Relaxed structures from a DFT study of P substituting for Ni at the coincidence interface of NiAl(110) with Ta-terminated WC-type TaN(0001)

They can include metastable forms and reference structures, such as a clean host or a free molecule. Learned potentials proposed many of the starting structures, and made any amorphous part.

A periodic cell (Al78N60Ni77PTa80), relaxed in r2SCAN with the first 66 atoms held:
296
Lattice="-8.5906 8.0993 0 -5.7271 -12.149 0 -0.0582 0.4346 23.472" pbc="T T T"
Ni -6.718 -8.091 0.208
Ni -8.602 -3.862 0.227
Ni -9.191 -7.837 0.317
Ni -6.102 -4.305 0.259
Ni -3.56 -4.176 0.258
Ni -12.082 -3.805 0.308
Ni -11.728 -0.152 0.332
Ni -0.564 -0.095 0.284
Ni -8.913 0.208 0.302
Ni -9.167 4.173 0.252
Ni -5.968 4.305 0.345
Al -4.942 -9.923 0.364
Al -4.818 -6.424 0.356
Al -10.448 -5.653 0.384
Al -2.179 -2.166 0.442
Al -10.343 -2.115 0.378
Al -7.555 -1.764 0.414
Al -1.997 1.885 0.4
Al -10.459 2.085 0.374
Al -7.443 2.376 0.408
Al -7.668 6.096 0.378
Al -4.993 -2.033 0.492
Ni -3.462 -0.178 0.512
Ni -6.156 0.343 0.475
Al -4.598 2.141 0.517
Al -7.687 -6.005 0.758
N -4.347 -6.405 20.047
N -5.057 -9.253 20.054
N -7.192 -7.238 20.104
N -9.377 -5.212 20.108
N -6.496 -4.389 20.088
N -3.619 -3.574 20.053
N -11.529 -3.186 20.069
N -8.662 -2.391 20.101
N -5.774 -1.571 20.094
N -2.891 -0.736 20.09
N -10.801 -0.348 20.075
N -7.946 0.446 20.101
N -5.075 1.257 20.11
N -2.199 2.089 20.079
N -10.095 2.502 20.054
N -7.24 3.281 20.074
N -4.354 4.089 20.077
N -9.35 5.323 20.077
N -6.504 6.116 20.08
N -8.64 8.171 20.066
Ta -6.258 -10.439 21.516
Ta -8.389 -8.433 21.543
Ta -5.473 -7.631 21.539
Ta -10.57 -6.49 21.504
Ta -4.807 -4.744 21.475
Ta -12.706 -4.4 21.525
Ta -6.971 -2.798 21.55
Ta -4.045 -1.955 21.532
Ta -12.017 -1.556 21.528
Ta -1.183 -1.141 21.531
Ta -9.159 -0.771 21.541
Ta -11.3 1.288 21.519
Ta -8.502 2.066 21.524
Ta -5.632 2.887 21.543
Ta -10.563 4.123 21.522
Ta -7.689 4.861 21.549
Ta -7.681 -5.612 21.599
Ta -9.924 -3.611 21.555
Ta -6.274 0.002 21.598
Ta -3.388 0.92 21.597
Ni -3.379 -6.103 2.345
Ni -11.932 -1.971 2.337
Ni -6.305 -10.113 2.4
Al -4.82 -8.115 2.391
Ni -11.886 -5.939 2.373
Al -13.41 -3.99 2.352
Al -4.806 -4.049 2.408
Al -1.965 -4.039 2.372
Al -10.447 -3.921 2.397
Ni -8.965 -1.926 2.43
Al -1.957 -0.011 2.424
Al -10.435 0.054 2.37
Al -7.605 0.132 2.448
Ni -9.016 2.127 2.367
Al -7.606 4.181 2.376
Ni -9.123 6.119 2.375
Al -7.7 -8.068 2.474
Ni -6.165 -6.07 2.534
Al -7.586 -3.965 2.465
Ni -3.456 -2.007 2.509
Ni -6.225 -1.931 2.542
Al -4.806 0.071 2.514
Ni -6.15 2.143 2.489
Ni -3.335 2.05 2.518
Al -4.755 4.153 2.453
Ni -9.134 -5.987 2.579
Ni -11.946 -3.954 4.37
Ni -3.363 -3.963 4.419
Al -13.38 -1.959 4.385
Al -10.487 -1.959 4.407
Al -1.914 -1.975 4.444
Ni -11.913 0.048 4.379
Ni -0.494 0.047 4.406
Ni -9.054 0.068 4.447
Al -10.496 2.091 4.385
Ni -9.062 4.114 4.379
Ni -6.198 4.107 4.439
Al -7.635 6.143 4.4
Al -7.651 -10.061 4.477
Ni -9.102 -8.005 4.529
Ni -6.22 -8.03 4.457
Al -10.55 -5.993 4.509
Al -7.644 -6.012 4.515
Al -4.747 -6.025 4.459
Ni -9.066 -3.992 4.471
Ni -6.208 -4.015 4.48
Al -7.646 -1.962 4.52
Al -4.808 -1.958 4.531
Ni -3.362 0.044 4.502
Ni -6.221 0.084 4.532
Al -7.637 2.105 4.464
Al -4.773 2.095 4.522
Ni -6.207 -10.024 6.421
Al -4.748 -8.014 6.431
Ni -3.327 -5.963 6.423
Al -13.378 -3.97 6.399
Ni -11.939 -1.957 6.403
Al -10.514 0.068 6.417
Al -10.476 4.13 6.416
Al -7.609 4.104 6.434
Ni -9.037 6.141 6.445
Al -7.635 -8.013 6.51
Ni -11.969 -5.984 6.511
Ni -9.104 -6.024 6.544
Ni -6.186 -6.001 6.519
Al -10.535 -3.995 6.452
Al -7.645 -3.989 6.514
Al -4.798 -3.958 6.462
Ni -9.102 -1.983 6.523
Ni -3.326 -1.952 6.498
Al -7.66 0.062 6.523
Al -1.906 0.079 6.45
Ni -9.087 2.085 6.464
Ni -6.2 2.059 6.538
Ni -3.339 2.107 6.513
Al -4.804 4.111 6.546
Ni -6.231 -1.938 6.552
Al -4.773 0.068 6.555
Ni -12.025 -3.992 8.439
Ni -3.368 -3.931 8.375
Al -13.395 -1.921 8.406
Ni -11.888 0.04 8.447
Ni -0.481 0.121 8.397
Ni -8.993 4.1 8.386
Al -7.606 -9.975 8.508
Ni -6.129 -7.944 8.485
Al -7.622 -5.968 8.541
Al -4.721 -5.955 8.482
Ni -9.131 -4.065 8.467
Al -10.551 -2.027 8.494
Al -4.738 -1.896 8.548
Al -1.835 -1.918 8.482
Ni -9.171 0.096 8.471
Ni -3.244 0.097 8.523
Al -7.675 2.044 8.514
Al -10.543 2.097 8.455
Al -7.656 6.103 8.532
Ni -9.053 -7.995 8.572
Al -10.58 -6.051 8.57
Ni -6.189 -3.93 8.554
Al -7.713 -1.966 8.553
Ni -6.259 0.048 8.622
Al -4.72 2.073 8.575
Ni -6.243 4.032 8.589
Al -10.484 4.124 10.186
Al -13.61 -4.048 10.449
Ni -12.134 -2.169 10.425
Ni -6.155 -9.764 10.474
Al -4.566 -7.971 10.478
Al -7.543 -4.173 10.55
Al -10.797 -4.133 10.509
Al -4.675 -3.652 10.54
Al -10.555 -0.199 10.544
Al -1.856 0.264 10.535
Al -7.478 -7.728 10.551
Ni -5.894 -5.9 10.593
Ni -3.411 -5.793 10.577
Ni -6.38 -1.805 10.614
Al -4.645 -0.096 10.57
Al -7.78 0.315 10.573
Ni -5.964 1.906 10.631
Al -7.676 3.709 10.591
Al -4.738 4.131 10.582
Ni -9.237 -5.89 10.695
Ni -2.903 -1.854 10.696
Ni -9.577 1.988 10.73
Ni -3.178 2.258 10.662
Ni -8.963 5.854 10.7
Ni -6.423 5.97 10.703
P -8.657 -2.125 11.089
Ta -6.291 -10.53 12.82
Ta -11.995 -1.513 12.844
Ta -10.556 4.102 12.819
Ta -8.501 -8.461 12.913
Ta -5.653 -7.648 12.887
Ta -10.554 -6.402 12.902
Ta -7.681 -5.674 12.892
Ta -4.856 -4.878 12.909
Ta -12.629 -4.379 12.885
Ta -9.761 -3.563 12.907
Ta -6.959 -2.79 12.943
Ta -4.19 -2.002 12.867
Ta -1.244 -1.185 12.876
Ta -6.268 0.057 12.906
Ta -3.432 0.85 12.887
Ta -11.261 1.281 12.86
Ta -8.326 2.094 12.888
Ta -5.567 2.916 12.912
Ta -7.668 4.974 12.949
Ta -9.118 -0.67 12.967
N -5.078 -9.273 14.315
N -4.356 -6.441 14.344
N -3.648 -3.596 14.314
N -11.482 -3.16 14.339
N -2.933 -0.772 14.326
N -2.224 2.064 14.332
N -10.059 2.482 14.315
N -9.359 5.328 14.335
N -8.639 8.147 14.325
N -7.239 -7.251 14.368
N -9.347 -5.204 14.355
N -6.504 -4.42 14.365
N -8.63 -2.354 14.381
N -5.791 -1.571 14.374
N -10.804 -0.34 14.356
N -7.912 0.473 14.393
N -5.072 1.269 14.353
N -7.209 3.317 14.382
N -4.366 4.121 14.378
N -6.481 6.148 14.366
Ta -6.262 -10.479 15.747
Ta -10.556 4.107 15.738
Ta -8.414 -8.455 15.781
Ta -5.549 -7.648 15.762
Ta -10.554 -6.414 15.787
Ta -7.696 -5.615 15.785
Ta -4.829 -4.809 15.767
Ta -12.7 -4.387 15.764
Ta -9.837 -3.58 15.782
Ta -6.975 -2.78 15.799
Ta -4.113 -1.973 15.764
Ta -11.989 -1.561 15.754
Ta -1.253 -1.157 15.757
Ta -9.123 -0.745 15.802
Ta -6.259 0.057 15.791
Ta -3.4 0.859 15.771
Ta -11.272 1.275 15.757
Ta -8.408 2.092 15.78
Ta -5.547 2.894 15.789
Ta -7.693 4.925 15.786
N -5.068 -9.26 17.198
N -7.218 -7.234 17.221
N -4.352 -6.427 17.2
N -9.359 -5.207 17.228
N -6.504 -4.404 17.225
N -3.631 -3.585 17.199
N -11.509 -3.18 17.211
N -8.647 -2.374 17.233
N -5.78 -1.564 17.229
N -2.918 -0.751 17.212
N -10.798 -0.347 17.212
N -7.927 0.461 17.232
N -5.065 1.266 17.23
N -2.204 2.076 17.211
N -10.081 2.492 17.2
N -7.215 3.295 17.226
N -4.353 4.1 17.226
N -9.367 5.324 17.204
N -6.499 6.136 17.218
N -8.646 8.159 17.199
Ta -6.26 -10.467 18.642
Ta -5.545 -7.631 18.648
Ta -4.829 -4.797 18.638
Ta -12.705 -4.398 18.649
Ta -11.99 -1.56 18.646
Ta -11.274 1.277 18.642
Ta -10.555 4.116 18.636
Ta -8.408 -8.449 18.664
Ta -10.557 -6.428 18.661
Ta -7.693 -5.615 18.684
Ta -9.843 -3.592 18.669
Ta -6.98 -2.779 18.674
Ta -4.108 -1.958 18.657
Ta -1.246 -1.15 18.651
Ta -9.127 -0.757 18.67
Ta -6.26 0.052 18.683
Ta -3.396 0.868 18.673
Ta -8.413 2.077 18.659
Ta -5.547 2.88 18.671
Ta -7.695 4.917 18.659

A periodic cell (Al78N60Ni77PTa80), relaxed in r2SCAN with the first 66 atoms held:
296
Lattice="-8.5906 8.0993 0 -5.7271 -12.149 0 -0.0582 0.4346 23.472" pbc="T T T"
Ni -6.718 -8.091 0.208
Ni -8.602 -3.862 0.227
Ni -9.191 -7.837 0.317
Ni -6.102 -4.305 0.259
Ni -3.56 -4.176 0.258
Ni -12.082 -3.805 0.308
Ni -11.728 -0.152 0.332
Ni -0.564 -0.095 0.284
Ni -8.913 0.208 0.302
Ni -9.167 4.173 0.252
Ni -5.968 4.305 0.345
Al -4.942 -9.923 0.364
Al -4.818 -6.424 0.356
Al -10.448 -5.653 0.384
Al -2.179 -2.166 0.442
Al -10.343 -2.115 0.378
Al -7.555 -1.764 0.414
Al -1.997 1.885 0.4
Al -10.459 2.085 0.374
Al -7.443 2.376 0.408
Al -7.668 6.096 0.378
Al -4.993 -2.033 0.492
Ni -3.462 -0.178 0.512
Ni -6.156 0.343 0.475
Al -4.598 2.141 0.517
Al -7.687 -6.005 0.758
N -4.347 -6.405 20.047
N -5.057 -9.253 20.054
N -7.192 -7.238 20.104
N -9.377 -5.212 20.108
N -6.496 -4.389 20.088
N -3.619 -3.574 20.053
N -11.529 -3.186 20.069
N -8.662 -2.391 20.101
N -5.774 -1.571 20.094
N -2.891 -0.736 20.09
N -10.801 -0.348 20.075
N -7.946 0.446 20.101
N -5.075 1.257 20.11
N -2.199 2.089 20.079
N -10.095 2.502 20.054
N -7.24 3.281 20.074
N -4.354 4.089 20.077
N -9.35 5.323 20.077
N -6.504 6.116 20.08
N -8.64 8.171 20.066
Ta -6.258 -10.439 21.516
Ta -8.389 -8.433 21.543
Ta -5.473 -7.631 21.539
Ta -10.57 -6.49 21.504
Ta -4.807 -4.744 21.475
Ta -12.706 -4.4 21.525
Ta -6.971 -2.798 21.55
Ta -4.045 -1.955 21.532
Ta -12.017 -1.556 21.528
Ta -1.183 -1.141 21.531
Ta -9.159 -0.771 21.541
Ta -11.3 1.288 21.519
Ta -8.502 2.066 21.524
Ta -5.632 2.887 21.543
Ta -10.563 4.123 21.522
Ta -7.689 4.861 21.549
Ta -7.681 -5.612 21.599
Ta -9.924 -3.611 21.555
Ta -6.274 0.002 21.598
Ta -3.388 0.92 21.597
Ni -3.385 -6.091 2.346
Ni -11.93 -1.962 2.346
Ni -6.307 -10.101 2.402
Al -4.823 -8.106 2.391
Ni -11.887 -5.925 2.368
Al -13.407 -3.978 2.355
Al -4.809 -4.038 2.415
Al -1.973 -4.031 2.374
Al -10.447 -3.91 2.401
Ni -8.969 -1.915 2.433
Al -1.967 -0.002 2.414
Al -10.437 0.065 2.372
Ni -9.022 2.134 2.375
Al -7.61 4.188 2.37
Al -4.752 4.167 2.448
Ni -9.131 6.124 2.377
Al -7.699 -8.056 2.473
Ni -6.17 -6.058 2.541
Al -7.584 -3.952 2.466
Ni -3.461 -1.998 2.517
Ni -6.224 -1.918 2.546
Al -7.607 0.143 2.453
Al -4.806 0.084 2.521
Ni -3.338 2.066 2.519
Ni -6.152 2.166 2.506
Ni -9.127 -5.973 2.574
Al -4.784 -10.035 4.388
Ni -11.932 -3.948 4.399
Ni -3.366 -3.947 4.434
Al -10.503 -1.935 4.427
Ni -11.92 0.082 4.371
Ni -0.526 0.067 4.374
Al -10.501 2.112 4.396
Ni -9.074 4.137 4.373
Ni -6.195 4.117 4.441
Al -7.644 6.151 4.374
Al -7.656 -10.04 4.475
Ni -9.098 -7.998 4.516
Ni -6.226 -8.009 4.459
Al -10.531 -5.977 4.492
Al -7.656 -5.987 4.528
Al -4.757 -5.997 4.468
Ni -9.06 -3.964 4.467
Ni -6.217 -3.991 4.495
Al -1.919 -1.958 4.456
Al -7.649 -1.936 4.524
Al -4.81 -1.937 4.547
Ni -9.066 0.087 4.459
Ni -6.223 0.101 4.542
Ni -3.356 0.061 4.512
Al -7.645 2.118 4.47
Al -4.771 2.105 4.53
Al -13.413 -3.974 6.305
Ni -6.211 -10.001 6.405
Al -4.766 -7.956 6.422
Ni -11.967 -6.067 6.404
Ni -3.329 -5.933 6.439
Al -10.515 0.098 6.431
Al -7.626 4.106 6.433
Al -10.482 4.162 6.436
Al -7.655 -7.968 6.513
Ni -6.215 -5.961 6.525
Al -10.529 -3.973 6.477
Al -7.65 -3.943 6.535
Al -4.805 -3.921 6.477
Ni -11.971 -1.95 6.471
Ni -9.113 -1.961 6.513
Ni -3.309 -1.916 6.515
Al -7.671 0.091 6.54
Al -1.892 0.107 6.476
Ni -9.085 2.125 6.467
Ni -3.328 2.128 6.518
Al -4.785 4.122 6.543
Ni -9.01 6.164 6.464
Ni -9.145 -5.955 6.586
Ni -6.245 -1.9 6.578
Al -4.772 0.097 6.558
Ni -6.208 2.088 6.553
Al -4.945 -9.747 8.41
Ni -3.388 -3.878 8.397
Ni -11.898 0.121 8.433
Ni -0.361 0.214 8.419
Ni -8.992 4.125 8.404
Al -7.629 -9.928 8.523
Ni -6.229 -7.804 8.514
Al -4.741 -5.888 8.496
P -12.252 -3.697 8.49
Al -10.457 -1.895 8.499
Al -1.813 -1.851 8.498
Ni -9.144 0.124 8.532
Ni -3.257 0.144 8.53
Al -10.54 2.141 8.463
Al -7.645 6.125 8.545
Ni -9.055 -7.948 8.587
Al -10.587 -5.988 8.564
Al -7.653 -5.87 8.584
Ni -9.062 -3.932 8.562
Ni -6.196 -3.864 8.587
Al -7.681 -1.903 8.599
Al -4.735 -1.851 8.558
Ni -6.229 0.1 8.614
Al -7.667 2.074 8.552
Al -4.734 2.124 8.585
Ni -6.244 4.117 8.566
Al -10.495 4.184 10.192
Ni -12.124 -2.101 10.258
Ni -6.189 -9.666 10.529
Al -4.591 -7.877 10.471
Al -10.861 -4.098 10.54
Al -1.888 0.317 10.541
Al -7.521 -7.632 10.58
Ni -5.94 -5.785 10.609
Ni -3.424 -5.732 10.588
Al -13.703 -3.968 10.613
Al -7.679 -4.013 10.595
Al -4.708 -3.59 10.571
Al -10.589 -0.096 10.555
Al -4.649 -0.068 10.582
Al -7.821 0.236 10.592
Ni -6.013 1.896 10.635
Al -7.667 3.741 10.601
Al -4.756 4.144 10.586
Ni -9.316 -5.84 10.677
Ni -9.197 -2.112 10.662
Ni -6.382 -1.755 10.661
Ni -2.894 -1.808 10.71
Ni -9.573 2.069 10.731
Ni -3.209 2.286 10.665
Ni -8.943 5.89 10.693
Ni -6.413 5.956 10.742
Ta -11.975 -1.548 12.775
Ta -10.552 4.104 12.82
Ta -6.29 -10.536 12.851
Ta -8.492 -8.477 12.919
Ta -5.649 -7.662 12.892
Ta -10.545 -6.418 12.915
Ta -7.686 -5.675 12.883
Ta -4.849 -4.878 12.912
Ta -12.614 -4.409 12.91
Ta -9.756 -3.585 12.911
Ta -6.97 -2.782 12.912
Ta -4.188 -1.996 12.873
Ta -1.246 -1.178 12.881
Ta -9.112 -0.729 12.905
Ta -6.278 0.059 12.905
Ta -3.435 0.848 12.898
Ta -11.258 1.278 12.867
Ta -8.33 2.085 12.884
Ta -5.563 2.907 12.913
Ta -7.671 4.966 12.964
N -5.07 -9.281 14.31
N -4.356 -6.449 14.342
N -3.65 -3.597 14.315
N -11.471 -3.177 14.338
N -2.932 -0.773 14.334
N -10.792 -0.354 14.322
N -2.217 2.06 14.346
N -10.057 2.474 14.312
N -9.36 5.326 14.34
N -8.638 8.139 14.34
N -7.237 -7.256 14.366
N -9.341 -5.216 14.363
N -6.502 -4.421 14.353
N -8.634 -2.366 14.364
N -5.797 -1.571 14.364
N -7.915 0.46 14.371
N -5.07 1.268 14.362
N -7.206 3.308 14.384
N -4.36 4.111 14.387
N -6.476 6.132 14.382
Ta -11.985 -1.567 15.738
Ta -10.556 4.101 15.739
Ta -6.257 -10.483 15.755
Ta -8.41 -8.46 15.785
Ta -5.544 -7.653 15.76
Ta -10.55 -6.423 15.794
Ta -7.691 -5.621 15.783
Ta -4.828 -4.814 15.764
Ta -12.697 -4.394 15.772
Ta -9.832 -3.587 15.779
Ta -6.974 -2.785 15.785
Ta -4.114 -1.976 15.765
Ta -1.253 -1.162 15.763
Ta -9.122 -0.753 15.776
Ta -6.26 0.053 15.787
Ta -3.398 0.856 15.778
Ta -11.27 1.265 15.75
Ta -8.408 2.082 15.774
Ta -5.545 2.888 15.792
Ta -7.692 4.917 15.792
N -5.062 -9.264 17.196
N -7.214 -7.237 17.222
N -4.35 -6.431 17.198
N -9.355 -5.211 17.229
N -6.503 -4.406 17.221
N -3.631 -3.589 17.198
N -11.507 -3.182 17.208
N -8.645 -2.376 17.226
N -5.781 -1.568 17.224
N -2.918 -0.755 17.215
N -10.795 -0.353 17.201
N -7.93 0.455 17.224
N -5.065 1.263 17.232
N -2.202 2.073 17.217
N -10.08 2.486 17.196
N -7.216 3.289 17.227
N -4.351 4.095 17.23
N -9.367 5.319 17.207
N -6.497 6.131 17.223
N -8.644 8.154 17.205
Ta -6.258 -10.469 18.644
Ta -5.543 -7.633 18.647
Ta -4.828 -4.799 18.636
Ta -11.987 -1.562 18.642
Ta -11.273 1.274 18.638
Ta -10.555 4.113 18.636
Ta -8.406 -8.45 18.666
Ta -10.556 -6.429 18.663
Ta -7.692 -5.616 18.683
Ta -12.703 -4.4 18.651
Ta -9.841 -3.593 18.667
Ta -6.98 -2.78 18.67
Ta -4.109 -1.961 18.657
Ta -1.246 -1.152 18.653
Ta -9.127 -0.76 18.663
Ta -6.261 0.049 18.68
Ta -3.396 0.866 18.675
Ta -8.414 2.074 18.656
Ta -5.548 2.878 18.672
Ta -7.695 4.914 18.66

A slab (Al78N60Ni77PTa80), relaxed in r2SCAN with the first 66 atoms held:
296
Lattice="-8.5906 8.0993 0 -5.7271 -12.149 0 0 0 34.22" pbc="T T F"
N -5.776 -12.077 13.678
N -7.926 -10.06 13.691
N -5.057 -9.253 13.666
N -7.192 -7.238 13.715
N -4.347 -6.405 13.658
N -9.377 -5.212 13.719
N -6.496 -4.389 13.7
N -3.619 -3.574 13.664
N -11.529 -3.186 13.681
N -8.662 -2.391 13.712
N -5.774 -1.571 13.706
N -2.891 -0.736 13.701
N -10.801 -0.348 13.687
N -7.946 0.446 13.712
N -5.075 1.257 13.721
N -10.095 2.502 13.665
N -7.24 3.281 13.685
N -4.354 4.089 13.689
N -9.35 5.323 13.689
N -6.504 6.116 13.692
Ta -6.258 -10.439 15.127
Ta -10.57 -6.49 15.116
Ta -4.807 -4.744 15.087
Ta -12.706 -4.4 15.136
Ta -1.972 -3.976 15.134
Ta -4.045 -1.955 15.143
Ta -12.017 -1.556 15.139
Ta -1.183 -1.141 15.142
Ta -11.3 1.288 15.13
Ta -8.502 2.066 15.136
Ta -8.389 -8.433 15.154
Ta -5.473 -7.631 15.151
Ta -7.681 -5.612 15.211
Ta -9.924 -3.611 15.167
Ta -6.971 -2.798 15.161
Ta -9.159 -0.771 15.153
Ta -6.274 0.002 15.209
Ta -3.388 0.92 15.209
Ta -5.632 2.887 15.154
Ta -7.689 4.861 15.161
Ni -6.776 -7.657 17.292
Ni -6.16 -3.87 17.343
Ni -3.618 -3.742 17.341
Ni -8.66 -3.427 17.311
Ni -9.226 4.608 17.335
Al -5 -9.488 17.447
Ni -9.249 -7.402 17.401
Al -4.876 -5.99 17.439
Ni -12.14 -3.371 17.392
Ni -11.786 0.283 17.415
Ni -0.622 0.339 17.368
Ni -8.971 0.642 17.386
Ni -6.026 4.74 17.429
Al -7.783 -9.829 17.483
Al -10.506 -5.218 17.467
Al -10.401 -1.681 17.462
Al -2.237 -1.731 17.526
Al -7.613 -1.33 17.498
Al -10.517 2.52 17.458
Al -7.501 2.811 17.491
Al -7.726 6.531 17.461
Al -5.051 -1.598 17.575
Ni -3.52 0.257 17.595
Ni -6.215 0.777 17.558
Al -4.656 2.576 17.6
Al -7.745 -5.571 17.841
P -10.036 2.438 4.699
Ta -6.264 -10.478 6.508
Ta -8.405 -8.45 6.508
Ta -5.555 -7.653 6.509
Ta -10.554 -6.426 6.506
Ta -7.688 -5.614 6.507
Ta -4.844 -4.801 6.504
Ta -12.709 -4.409 6.503
Ta -1.973 -3.961 6.471
Ta -9.839 -3.587 6.508
Ta -6.972 -2.772 6.509
Ta -4.11 -1.956 6.512
Ta -11.999 -1.581 6.508
Ta -1.254 -1.148 6.511
Ta -9.118 -0.766 6.504
Ta -6.236 0.056 6.518
Ta -3.388 0.869 6.519
Ta -11.302 1.237 6.471
Ta -8.355 2.068 6.479
Ta -5.521 2.886 6.517
Ta -7.68 4.919 6.507
N -10.076 2.483 7.93
N -5.783 -12.094 7.977
N -7.93 -10.068 7.982
N -5.07 -9.263 7.976
N -10.074 -8.044 7.981
N -7.218 -7.233 7.978
N -4.366 -6.425 7.973
N -9.361 -5.21 7.975
N -6.495 -4.398 7.971
N -3.645 -3.582 7.974
N -11.51 -3.19 7.974
N -8.646 -2.369 7.971
N -5.781 -1.562 7.984
N -2.918 -0.75 7.983
N -10.793 -0.363 7.975
N -7.92 0.45 7.983
N -5.06 1.27 7.988
N -7.199 3.299 7.982
N -9.356 5.328 7.975
N -6.501 6.123 7.97
Ta -6.262 -10.471 9.381
Ta -8.409 -8.445 9.387
Ta -5.548 -7.636 9.38
Ta -10.556 -6.424 9.383
Ta -7.695 -5.611 9.387
Ta -4.831 -4.8 9.372
Ta -12.704 -4.399 9.378
Ta -1.966 -3.991 9.361
Ta -9.841 -3.589 9.384
Ta -6.978 -2.776 9.386
Ta -4.114 -1.964 9.385
Ta -11.989 -1.564 9.378
Ta -1.25 -1.156 9.383
Ta -9.125 -0.753 9.38
Ta -6.261 0.057 9.394
Ta -3.397 0.87 9.394
Ta -11.274 1.272 9.361
Ta -8.407 2.08 9.37
Ta -5.544 2.89 9.39
Ta -7.693 4.914 9.378
N -5.78 -12.091 10.823
N -7.932 -10.066 10.834
N -5.068 -9.256 10.823
N -7.217 -7.227 10.835
N -4.351 -6.421 10.814
N -9.36 -5.211 10.835
N -6.505 -4.399 10.831
N -3.633 -3.582 10.818
N -11.509 -3.186 10.826
N -8.649 -2.375 10.833
N -5.784 -1.563 10.837
N -2.918 -0.748 10.835
N -10.793 -0.348 10.821
N -7.931 0.458 10.833
N -5.066 1.267 10.844
N -10.079 2.486 10.809
N -7.217 3.29 10.828
N -4.352 4.101 10.833
N -9.361 5.322 10.822
N -6.499 6.127 10.826
Ta -4.83 -4.795 12.249
Ta -1.963 -3.985 12.249
Ta -6.259 -10.466 12.261
Ta -8.408 -8.446 12.275
Ta -5.544 -7.629 12.262
Ta -10.557 -6.429 12.268
Ta -7.693 -5.612 12.293
Ta -12.703 -4.401 12.261
Ta -9.842 -3.593 12.277
Ta -6.981 -2.778 12.279
Ta -4.109 -1.957 12.271
Ta -11.988 -1.561 12.261
Ta -1.245 -1.151 12.268
Ta -9.127 -0.759 12.273
Ta -6.261 0.052 12.29
Ta -3.397 0.869 12.289
Ta -11.273 1.277 12.25
Ta -8.413 2.075 12.263
Ta -5.549 2.88 12.279
Ta -7.694 4.913 12.266
Ni -3.429 -5.67 19.434
Al -13.468 -3.559 19.446
Ni -11.993 -1.539 19.42
Ni -6.35 -9.677 19.489
Al -4.865 -7.683 19.481
Al -10.548 -7.57 19.538
Ni -11.956 -5.514 19.451
Al -4.854 -3.614 19.501
Al -2.023 -3.607 19.463
Al -10.52 -3.492 19.487
Ni -9.03 -1.504 19.506
Al -2.007 0.427 19.515
Al -10.498 0.481 19.461
Al -7.673 0.56 19.534
Ni -9.09 2.55 19.465
Al -7.68 4.609 19.463
Ni -9.184 6.551 19.457
Al -7.748 -7.635 19.553
Ni -9.204 -5.556 19.649
Ni -6.2 -5.632 19.611
Al -7.643 -3.537 19.555
Ni -3.507 -1.57 19.587
Ni -6.284 -1.503 19.618
Al -4.862 0.505 19.6
Ni -3.387 2.486 19.604
Ni -6.223 2.576 19.578
Al -4.838 -9.633 21.494
Ni -6.255 -7.592 21.533
Ni -12.019 -3.54 21.474
Ni -3.403 -3.532 21.52
Al -10.562 -1.54 21.502
Al -1.971 -1.54 21.539
Ni -11.967 0.47 21.479
Ni -9.136 0.489 21.542
Ni -0.541 0.48 21.518
Al -10.558 2.517 21.514
Ni -9.142 4.547 21.471
Ni -6.289 4.522 21.529
Al -7.708 6.568 21.497
Al -7.685 -9.633 21.567
Ni -9.147 -7.593 21.579
Al -10.616 -5.573 21.577
Al -7.695 -5.583 21.572
Al -4.782 -5.594 21.565
Ni -9.139 -3.573 21.55
Ni -6.246 -3.578 21.574
Al -7.711 -1.537 21.587
Al -4.855 -1.529 21.605
Ni -6.293 0.513 21.603
Ni -3.402 0.484 21.59
Al -7.729 2.528 21.564
Al -4.84 2.519 21.6
Al -4.816 -7.598 23.536
Al -13.422 -3.56 23.539
Al -10.591 -3.568 23.548
Al -1.961 -3.556 23.546
Ni -6.238 -9.617 23.555
Al -7.685 -7.603 23.564
Ni -12.026 -5.604 23.575
Ni -9.15 -5.596 23.582
Ni -6.259 -5.572 23.578
Ni -3.368 -5.57 23.598
Al -7.712 -3.561 23.573
Al -4.818 -3.554 23.572
Ni -9.165 -1.551 23.578
Ni -12.003 -1.534 23.55
Ni -6.277 -1.541 23.606
Ni -3.383 -1.518 23.593
Al -10.577 0.488 23.552
Al -7.726 0.481 23.59
Al -4.836 0.495 23.59
Al -1.95 0.5 23.569
Ni -9.153 2.502 23.646
Ni -6.313 2.5 23.616
Ni -3.383 2.527 23.581
Al -7.724 4.532 23.55
Al -4.858 4.53 23.571
Ni -9.12 6.576 23.567
Al -7.676 -9.635 25.583
Al -4.838 -9.634 25.582
Ni -9.124 -7.609 25.563
Ni -6.256 -7.6 25.558
Al -10.576 -5.593 25.59
Al -7.709 -5.576 25.587
Al -4.848 -5.576 25.574
Ni -12.009 -3.564 25.566
Ni -9.158 -3.553 25.567
Ni -6.271 -3.556 25.571
Ni -3.396 -3.561 25.567
Al -10.59 -1.539 25.597
Al -7.716 -1.538 25.603
Al -4.832 -1.532 25.603
Al -1.96 -1.537 25.601
Ni -12.01 0.499 25.561
Ni -9.158 0.476 25.579
Ni -6.272 0.498 25.576
Ni -3.382 0.488 25.575
Ni -0.524 0.475 25.576
Al -4.812 2.51 25.578
Ni -9.136 4.542 25.566
Ni -6.278 4.51 25.564
Al -7.697 6.553 25.602
Al -10.543 2.513 25.702
Al -7.746 2.507 25.707
Ni -6.274 -9.65 27.506
Ni -11.965 -5.58 27.514
Ni -9.129 -5.576 27.5
Ni -6.29 -5.574 27.499
Ni -3.52 -5.587 27.504
Ni -12.041 -1.552 27.509
Ni -9.149 -1.464 27.521
Ni -6.262 -1.539 27.507
Ni -3.409 -1.534 27.511
Ni -6.161 2.51 27.496
Ni -3.371 2.505 27.498
Ni -9.126 6.486 27.53
Al -10.632 0.493 27.65
Al -10.538 -7.609 27.697
Al -7.695 -7.609 27.684
Al -4.866 -7.617 27.707
Al -13.436 -3.592 27.693
Al -4.855 -3.551 27.704
Al -2.014 -3.578 27.65
Al -10.562 -3.538 27.687
Al -7.725 -3.534 27.684
Al -7.665 0.497 27.65
Al -4.816 0.482 27.704
Al -1.951 0.463 27.695
Al -7.65 4.526 27.65
